Relaxed point defects in IrAsS (P213)

Each is one defect in a periodic cell, named by the atoms that it adds and removes. Nearby atoms may have rearranged, and its site needn't be the most stable one. Unless it was free, the lattice is the bulk crystal's, which may come from another functional.

P in place of one S atom (As36Ir36PS35, charge -1), relaxed in r2SCAN+rVV10:
108
Lattice="0 -5.7941 -11.5883 -11.5883 0 5.7941 -5.7941 11.5883 0" pbc="T T T"
As -5.117 -0.678 -9.371
As -5.109 5.123 -9.371
S -3.554 -3.549 -9.34
S -3.548 2.24 -9.34
Ir -5.777 -2.916 -8.68
Ir -2.885 0.017 -8.709
Ir -5.772 2.879 -8.674
Ir -8.672 5.816 -8.709
S -6.452 -5.137 -8.033
As -8.009 -2.214 -8.021
As -2.223 -2.217 -8.008
S -6.452 0.652 -8.038
As -8.01 3.577 -8.014
S -6.446 6.451 -8.039
As -9.369 -5.111 -6.466
As -9.364 0.675 -6.472
As -3.578 0.675 -6.472
S -5.135 3.551 -6.453
As -9.374 6.476 -6.471
S -10.929 -2.249 -6.449
S -5.148 -2.248 -6.449
S -10.935 3.552 -6.447
Ir -8.717 -2.883 -5.76
Ir -2.923 -2.876 -5.772
Ir -11.607 -0.026 -5.813
Ir -5.819 -0.022 -5.815
Ir -14.501 2.918 -5.769
Ir -8.709 2.92 -5.774
Ir -2.913 2.907 -5.77
Ir -11.614 5.775 -5.81
Ir -5.813 5.777 -5.818
As -12.26 -3.575 -5.108
As -6.489 -3.573 -5.097
S -13.833 -0.66 -5.133
S -8.043 -0.663 -5.129
S -2.248 -0.659 -5.139
As -12.265 2.215 -5.11
As -6.472 2.22 -5.114
S -13.838 5.141 -5.132
S -8.039 5.142 -5.14
As -6.472 8.02 -5.119
P -9.362 -3.569 -3.567
As -10.893 -0.694 -3.576
As -5.118 -0.676 -3.575
S -9.342 2.246 -3.554
As -10.914 5.118 -3.57
As -5.113 5.119 -3.58
S -3.551 2.243 -3.545
S -9.342 8.037 -3.547
Ir -11.552 -2.925 -2.883
Ir -8.666 0.034 -2.914
Ir -2.877 0.021 -2.915
Ir -11.566 2.869 -2.876
Ir -5.772 2.879 -2.877
Ir -14.471 5.828 -2.921
Ir -8.67 5.818 -2.917
Ir -11.553 8.677 -2.872
Ir -5.771 8.67 -2.875
As -8.037 -2.245 -2.246
S -12.241 0.644 -2.245
S -6.451 0.655 -2.239
As -13.801 3.567 -2.214
As -8.013 3.577 -2.225
S -6.447 6.448 -2.242
S -12.249 6.46 -2.244
As -8.01 9.368 -2.221
S -10.921 -2.248 -0.663
As -9.366 0.677 -0.682
As -3.575 0.679 -0.676
S -10.937 3.548 -0.659
S -5.14 3.553 -0.657
As -15.161 6.488 -0.692
As -9.371 6.477 -0.681
As -3.572 6.472 -0.675
S -10.934 9.349 -0.658
S -5.136 9.345 -0.655
Ir -11.608 -0.026 -0.023
Ir -5.815 -0.017 -0.02
Ir -8.713 2.92 0.014
Ir -2.914 2.916 0.023
Ir -11.611 5.774 -0.024
Ir -5.815 5.775 -0.021
Ir -14.498 8.717 0.035
Ir -8.711 8.716 0.021
Ir -5.816 11.565 -0.021
S -8.038 -0.656 0.654
As -12.266 2.214 0.679
As -6.477 2.222 0.677
S -13.837 5.137 0.652
S -8.041 5.142 0.65
As -12.267 8.019 0.68
As -6.472 8.016 0.679
S -8.039 10.934 0.657
As -10.907 -0.677 2.215
S -9.343 2.247 2.237
As -10.908 5.117 2.213
S -15.138 8.038 2.249
S -9.346 8.043 2.244
As -10.911 10.914 2.219
Ir -8.671 0.023 2.878
Ir -11.567 2.878 2.914
Ir -14.465 5.815 2.88
Ir -8.672 5.816 2.869
Ir -11.567 8.673 2.919
S -12.241 0.653 3.553
As -13.803 3.574 3.578
S -12.24 6.445 3.554
As -13.806 9.371 3.579
